Crystal record: Na3Ir3Se5S (Cm)

Na3Ir3Se5S was built from KIrS2 (R-3m; itself a constructed crystal) by replacing K by Na, then replacing 83.3% of the S by Se in an ordered pattern.

Method
Our DFT code relaxed the cell in HSE06, with our DFT code's soft PAW datasets, plane waves to 420 eV, Gaussian smearing of 0.02 eV, and energies, forces and stresses corrected to twice the k-points along each axis by r2SCAN's change. A copy was also relaxed with r2SCAN (our DFT code) and r2SCAN+SOC (our DFT code).

Computing times, on virtual CPUs of a shared AMD EPYC server
Method | k-points | One run
HSE06 (our DFT code) | 3×3×3 | 86 s on 2 CPUs
r2SCAN (our DFT code) | 5×5×4 | 2.1 min on 1 CPU
r2SCAN+SOC (our DFT code) | 5×5×4 | 4.7 min on 2 CPUs
One run is the wall time to compute the 12-atom cell from scratch, at fixed geometry with those k-points, plus any analysis of its bands, orbitals and charges, which differs between methods. Semilocal runs correct the energies, forces and stresses of HSE06 (our DFT code) for a coarse k-mesh, and a single run's time leaves them out.

The formation energy's elemental references include the S8 molecule. The HSE06 k-mesh is coarse, which can put its gap about 0.05 eV off.

Structure
The crystal is monoclinic (Cm). Its primitive cell in fractional coordinates:
a, b, c = 6.522, 6.522, 6.875 Å; α, β, γ = 99.12°, 108.48°, 60°
Se 0.2311 0 0.6845
Se 0.5584 0.3369 0.6846
Se 0.8953 0.6631 0.6846
Se 0.4349 0.6669 0.3061
Se 0.1018 0.3331 0.3061
S 0.7747 0 0.3238
Na 0.9897 0 0.005
Na 0.3493 0.3206 0.0097
Na 0.6699 0.6794 0.0097
Ir 0.5032 0 0.4951
Ir 0.8316 0.3285 0.4953
Ir 0.1602 0.6715 0.4953

Na has 1 S at 2.93 to 2.95 and 5 Se at 2.94 to 3.09 Å; Ir has 1 S at 2.42 and 5 Se at 2.49 to 2.51 Å.

Properties
Property | HSE06 | r2SCAN | r2SCAN+SOC
Band gap (eV) | 1.81 | 1.10 | 1.09
Formation energy (eV/atom) | −0.776 | −0.738 | −0.735
Volume per atom (Å³) | 20.02 | 20.01 | 20.07

In HSE06 the gap is indirect. LDA in the program GPAW disagrees on the band gap, giving 0.60 eV.

Stability
At 0 K, HSE06 finds no imaginary vibration at the zone centre. Its HSE06 energy of mixing from NaIrS2 and NaIrSe2 in the R-3m structure is +6 meV/atom.